Relaxed structures from a DFT study of these cases:
- Ir on Ni's site in NiAl (Pm-3m)
- Ir on Al's site in NiAl (Pm-3m)

They can include metastable forms and reference structures, such as a clean host or a free molecule. Learned potentials proposed many of the starting structures, and made any amorphous part.

A periodic cell (Al108IrNi107), relaxed in r2SCAN:
216
Lattice="8.5921 8.5921 8.5921 -8.5921 8.5921 -8.5921 -8.5921 -8.5921 8.5921" pbc="T T T"
Al -7.129 7.129 -7.129
Ni -8.592 5.715 -5.715
Ni -5.719 5.719 -5.719
Ni -5.715 8.592 -5.715
Al -10.025 4.292 -4.292
Al -7.159 4.292 -4.292
Al -4.296 4.296 -4.296
Al -7.159 7.159 -4.294
Al -4.292 7.159 -4.292
Al -4.292 10.025 -4.292
Ni -11.456 2.863 -2.863
Ni -8.592 2.862 -2.862
Ni -5.729 2.863 -2.863
Ni -2.874 2.874 -2.874
Ni -8.592 5.727 -2.862
Ni -5.729 5.729 -2.863
Ni -2.863 5.729 -2.863
Ni -5.727 8.592 -2.862
Ni -2.862 8.592 -2.862
Ni -2.863 11.456 -2.863
Al -1.463 1.463 -1.463
Al -12.886 1.433 -1.433
Al -10.025 1.43 -1.43
Al -7.159 1.43 -1.43
Al -4.298 1.433 -1.433
Al -10.023 4.296 -1.431
Al -7.161 4.296 -1.431
Al -4.301 4.301 -1.433
Al -1.433 4.298 -1.433
Al -7.162 7.162 -1.433
Al -4.296 7.161 -1.431
Al -1.43 7.159 -1.43
Al -4.296 10.023 -1.431
Al -1.43 10.025 -1.43
Al -1.433 12.886 -1.433
Ni -14.328 0 0
Ni -11.467 0 0
Ni -8.592 0 0
Ni -5.718 0 0
Ni -2.856 0 0
Ir 0 0 0
Ni -11.454 2.865 0
Ni -8.592 2.861 0
Ni -5.73 2.865 0
Ni -2.877 2.877 0
Ni 0 2.856 0
Ni -8.592 5.731 0
Ni -5.73 5.73 0
Ni -2.865 5.73 0
Ni 0 5.718 0
Ni -5.731 8.592 0
Ni -2.861 8.592 0
Ni 0 8.592 0
Ni -2.865 11.454 0
Ni 0 11.467 0
Ni 0 14.328 0
Al -12.886 -1.433 1.433
Al -10.025 -1.43 1.43
Al -7.159 -1.43 1.43
Al -4.298 -1.433 1.433
Al -12.886 1.433 1.433
Al -10.025 1.43 1.43
Al -7.159 1.43 1.43
Al -4.298 1.433 1.433
Al -10.023 4.296 1.431
Al -7.161 4.296 1.431
Al -4.301 4.301 1.433
Al -1.433 4.298 1.433
Al 1.433 4.298 1.433
Al -7.162 7.162 1.433
Al -4.296 7.161 1.431
Al -1.43 7.159 1.43
Al 1.43 7.159 1.43
Al -4.296 10.023 1.431
Al -1.43 10.025 1.43
Al 1.43 10.025 1.43
Al -1.433 12.886 1.433
Al 1.433 12.886 1.433
Al -1.463 -1.463 1.463
Al -1.463 1.463 1.463
Al 1.463 1.463 1.463
Ni -11.456 -2.863 2.863
Ni -8.592 -2.862 2.862
Ni -5.729 -2.863 2.863
Ni -2.874 -2.874 2.874
Ni -11.454 0 2.865
Ni -8.592 0 2.861
Ni -5.73 0 2.865
Ni -2.877 0 2.877
Ni 0 0 2.856
Ni -11.456 2.863 2.863
Ni -8.592 2.862 2.862
Ni -5.729 2.863 2.863
Ni -2.874 2.874 2.874
Ni 0 2.877 2.877
Ni 2.874 2.874 2.874
Ni -8.592 5.727 2.862
Ni -5.729 5.729 2.863
Ni -2.863 5.729 2.863
Ni 0 5.73 2.865
Ni 2.863 5.729 2.863
Ni -5.727 8.592 2.862
Ni -2.862 8.592 2.862
Ni 0 8.592 2.861
Ni 2.862 8.592 2.862
Ni -2.863 11.456 2.863
Ni 0 11.454 2.865
Ni 2.863 11.456 2.863
Al -10.025 -4.292 4.292
Al -7.159 -4.292 4.292
Al -4.296 -4.296 4.296
Al -10.023 -1.431 4.296
Al -7.161 -1.431 4.296
Al -4.301 -1.433 4.301
Al -1.433 -1.433 4.298
Al -10.023 1.431 4.296
Al -7.161 1.431 4.296
Al -4.301 1.433 4.301
Al -1.433 1.433 4.298
Al 1.433 1.433 4.298
Al -10.025 4.292 4.292
Al -7.159 4.292 4.292
Al -4.296 4.296 4.296
Al -1.433 4.301 4.301
Al 1.433 4.301 4.301
Al 4.296 4.296 4.296
Al -7.159 7.159 4.294
Al -4.292 7.159 4.292
Al -1.431 7.161 4.296
Al 1.431 7.161 4.296
Al 4.292 7.159 4.292
Al -4.292 10.025 4.292
Al -1.431 10.023 4.296
Al 1.431 10.023 4.296
Al 4.292 10.025 4.292
Ni -8.592 -5.715 5.715
Ni -5.719 -5.719 5.719
Ni -8.592 -2.862 5.727
Ni -5.729 -2.863 5.729
Ni -2.863 -2.863 5.729
Ni -8.592 0 5.731
Ni -5.73 0 5.73
Ni -2.865 0 5.73
Ni 0 0 5.718
Ni -8.592 2.862 5.727
Ni -5.729 2.863 5.729
Ni -2.863 2.863 5.729
Ni 0 2.865 5.73
Ni 2.863 2.863 5.729
Ni -8.592 5.715 5.715
Ni -5.719 5.719 5.719
Ni -2.863 5.729 5.729
Ni 0 5.73 5.73
Ni 2.863 5.729 5.729
Ni 5.719 5.719 5.719
Ni -5.715 8.592 5.715
Ni -2.862 8.592 5.727
Ni 0 8.592 5.731
Ni 2.862 8.592 5.727
Ni 5.715 8.592 5.715
Al -7.129 -7.129 7.129
Al -7.129 7.129 7.129
Al 7.129 7.129 7.129
Al -7.159 -4.294 7.159
Al -4.292 -4.292 7.159
Al -7.162 -1.433 7.162
Al -4.296 -1.431 7.161
Al -1.43 -1.43 7.159
Al -7.162 1.433 7.162
Al -4.296 1.431 7.161
Al -1.43 1.43 7.159
Al 1.43 1.43 7.159
Al -7.159 4.294 7.159
Al -4.292 4.292 7.159
Al -1.431 4.296 7.161
Al 1.431 4.296 7.161
Al 4.292 4.292 7.159
Al -4.294 7.159 7.159
Al -1.433 7.162 7.162
Al 1.433 7.162 7.162
Al 4.294 7.159 7.159
Ni -5.715 -5.715 8.592
Ni -5.727 -2.862 8.592
Ni -2.862 -2.862 8.592
Ni -5.731 0 8.592
Ni -2.861 0 8.592
Ni 0 0 8.592
Ni -5.727 2.862 8.592
Ni -2.862 2.862 8.592
Ni 0 2.861 8.592
Ni 2.862 2.862 8.592
Ni -5.715 5.715 8.592
Ni -2.862 5.727 8.592
Ni 0 5.731 8.592
Ni 2.862 5.727 8.592
Ni 5.715 5.715 8.592
Al -4.292 -4.292 10.025
Al -4.296 -1.431 10.023
Al -1.43 -1.43 10.025
Al -4.296 1.431 10.023
Al -1.43 1.43 10.025
Al 1.43 1.43 10.025
Al -4.292 4.292 10.025
Al -1.431 4.296 10.023
Al 1.431 4.296 10.023
Al 4.292 4.292 10.025
Ni -2.863 -2.863 11.456
Ni -2.865 0 11.454
Ni 0 0 11.467
Ni -2.863 2.863 11.456
Ni 0 2.865 11.454
Ni 2.863 2.863 11.456
Al -1.433 -1.433 12.886
Al -1.433 1.433 12.886
Al 1.433 1.433 12.886
Ni 0 0 14.328

A periodic cell (Al107IrNi108), relaxed in r2SCAN:
216
Lattice="8.5921 8.5921 8.5921 -8.5921 8.5921 -8.5921 -8.5921 -8.5921 8.5921" pbc="T T T"
Al -7.16 7.25 -7.16
Ni -8.584 5.735 -5.736
Ni -5.736 5.735 -5.736
Ni -5.67 8.534 -5.67
Al -7.16 4.297 -4.296
Al -7.16 7.144 -4.28
Al -4.284 7.148 -4.284
Al -4.28 10.024 -4.28
Ni -8.592 2.864 -2.864
Ni -5.728 2.864 -2.864
Ni -8.594 5.717 -2.853
Ni -5.726 5.717 -2.853
Ni -2.864 5.728 -2.864
Ni -5.736 8.6 -2.871
Ni -2.853 8.59 -2.853
Ni -2.853 11.458 -2.853
Al -10.025 1.432 -1.433
Al -7.16 1.432 -1.431
Al -4.296 1.432 -1.433
Al -10.026 4.291 -1.427
Al -7.16 4.29 -1.426
Al -4.294 4.291 -1.427
Al -1.444 4.309 -1.444
Al -7.16 7.16 -1.433
Al -4.301 7.165 -1.434
Al -1.427 7.158 -1.427
Al -4.296 10.024 -1.433
Al -1.426 10.024 -1.426
Al -1.427 12.89 -1.427
Ni -0.059 2.923 -0.059
Ni -11.463 0.008 0.008
Ni -8.599 0.004 0.004
Ni -5.721 0.004 0.004
Ni -2.857 0.008 0.008
Ni -11.463 2.856 0.008
Ni -8.599 2.86 0.004
Ni -5.721 2.86 0.004
Ni -2.857 2.856 0.008
Ni -8.592 5.728 0
Ni -5.728 5.728 0
Ni -2.875 5.739 -0.002
Ni 0.008 5.721 0.008
Ni -5.732 8.596 -0.007
Ni -2.864 8.592 0
Ni 0.004 8.585 0.004
Ni -2.864 11.456 0
Ni 0.004 11.463 0.004
Ni 0.008 14.327 0.008
Al -10.025 -1.433 1.432
Al -7.16 -1.431 1.432
Al -4.296 -1.433 1.432
Al -12.978 1.432 1.432
Al -10.036 1.432 1.432
Al -7.16 1.432 1.432
Al -4.285 1.432 1.432
Al -1.342 1.432 1.432
Ir 1.432 1.432 1.432
Al 1.432 4.206 1.432
Al -10.025 4.297 1.432
Al -7.16 4.295 1.432
Al -4.296 4.297 1.432
Al -1.448 4.312 1.432
Al 1.432 7.149 1.432
Al -7.16 7.161 1.432
Al -4.302 7.166 1.432
Al -1.433 7.16 1.432
Al -4.297 10.024 1.432
Al -1.431 10.024 1.432
Al 1.432 10.024 1.432
Al -1.433 12.889 1.432
Al 1.432 12.9 1.432
Ni -8.592 -2.864 2.864
Ni -5.728 -2.864 2.864
Ni -0.059 -0.059 2.923
Ni -11.463 0.008 2.856
Ni -8.599 0.004 2.86
Ni -5.721 0.004 2.86
Ni -2.857 0.008 2.856
Ni -11.463 2.856 2.856
Ni -8.599 2.86 2.86
Ni -5.721 2.86 2.86
Ni -2.857 2.856 2.856
Ni -0.059 2.923 2.923
Ni 2.923 2.923 2.923
Ni -8.592 5.728 2.864
Ni -5.728 5.728 2.864
Ni -2.875 5.739 2.866
Ni 0.008 5.721 2.856
Ni 2.856 5.721 2.856
Ni -5.732 8.596 2.871
Ni -2.864 8.592 2.864
Ni 0.004 8.585 2.86
Ni 2.86 8.585 2.86
Ni -2.864 11.456 2.864
Ni 0.004 11.463 2.86
Ni 2.86 11.463 2.86
Al 1.432 1.432 4.206
Al -7.16 -4.296 4.297
Al -10.026 -1.427 4.291
Al -7.16 -1.426 4.29
Al -4.294 -1.427 4.291
Al -1.444 -1.444 4.309
Al -10.025 1.432 4.297
Al -7.16 1.432 4.295
Al -4.296 1.432 4.297
Al -1.448 1.432 4.312
Al -10.026 4.291 4.291
Al -7.16 4.29 4.29
Al -4.294 4.291 4.291
Al -1.444 4.309 4.309
Al 1.432 4.312 4.312
Al 4.309 4.309 4.309
Al -7.16 7.16 4.297
Al -4.301 7.165 4.298
Al -1.427 7.158 4.291
Al 1.432 7.16 4.297
Al 4.291 7.158 4.291
Al -4.296 10.024 4.297
Al -1.426 10.024 4.29
Al 1.432 10.024 4.295
Al 4.29 10.024 4.29
Al -1.427 12.89 4.291
Al 4.291 12.89 4.291
Ni -8.584 -5.736 5.735
Ni -5.736 -5.736 5.735
Ni -8.594 -2.853 5.717
Ni -5.726 -2.853 5.717
Ni -2.864 -2.864 5.728
Ni -8.592 0 5.728
Ni -5.728 0 5.728
Ni -2.875 -0.002 5.739
Ni 0.008 0.008 5.721
Ni -8.592 2.864 5.728
Ni -5.728 2.864 5.728
Ni -2.875 2.866 5.739
Ni 0.008 2.856 5.721
Ni 2.856 2.856 5.721
Ni -8.594 5.717 5.717
Ni -5.726 5.717 5.717
Ni -2.864 5.728 5.728
Ni -0.002 5.739 5.739
Ni 2.866 5.739 5.739
Ni 5.728 5.728 5.728
Ni -5.736 8.6 5.735
Ni -2.853 8.59 5.717
Ni 0 8.592 5.728
Ni 2.864 8.592 5.728
Ni 5.717 8.59 5.717
Ni -2.853 11.458 5.717
Ni 5.717 11.458 5.717
Al -7.16 -4.28 7.144
Al -4.284 -4.284 7.148
Al 1.432 1.432 7.149
Al -7.16 7.144 7.144
Al -4.284 7.148 7.148
Al 7.148 7.148 7.148
Al -4.28 10.024 7.144
Al 7.144 10.024 7.144
Al -7.16 -1.433 7.16
Al -4.301 -1.434 7.165
Al -1.427 -1.427 7.158
Al -7.16 1.432 7.161
Al -4.302 1.432 7.166
Al -1.433 1.432 7.16
Al -7.16 4.297 7.16
Al -4.301 4.298 7.165
Al -1.427 4.291 7.158
Al 1.432 4.297 7.16
Al 4.291 4.291 7.158
Al -1.434 7.165 7.165
Al 1.432 7.166 7.166
Al 4.298 7.165 7.165
Al -7.16 -7.16 7.25
Ni -5.67 -5.67 8.534
Ni -5.67 8.534 8.534
Ni 8.534 8.534 8.534
Ni -5.736 -2.871 8.6
Ni -2.853 -2.853 8.59
Ni -5.732 -0.007 8.596
Ni -2.864 0 8.592
Ni 0.004 0.004 8.585
Ni -5.732 2.871 8.596
Ni -2.864 2.864 8.592
Ni 0.004 2.86 8.585
Ni 2.86 2.86 8.585
Ni -5.736 5.735 8.6
Ni -2.853 5.717 8.59
Ni 0 5.728 8.592
Ni 2.864 5.728 8.592
Ni 5.717 5.717 8.59
Al -4.28 -4.28 10.024
Al -4.296 -1.433 10.024
Al -1.426 -1.426 10.024
Al -4.297 1.432 10.024
Al -1.431 1.432 10.024
Al 1.432 1.432 10.024
Al -4.296 4.297 10.024
Al -1.426 4.29 10.024
Al 1.432 4.295 10.024
Al 4.29 4.29 10.024
Al -4.28 7.144 10.024
Al 7.144 7.144 10.024
Ni -2.853 -2.853 11.458
Ni -2.864 0 11.456
Ni 0.004 0.004 11.463
Ni -2.864 2.864 11.456
Ni 0.004 2.86 11.463
Ni 2.86 2.86 11.463
Ni -2.853 5.717 11.458
Ni 5.717 5.717 11.458
Al -1.427 -1.427 12.89
Al -1.433 1.432 12.889
Al 1.432 1.432 12.9
Al -1.427 4.291 12.89
Al 4.291 4.291 12.89
Ni 0.008 0.008 14.327
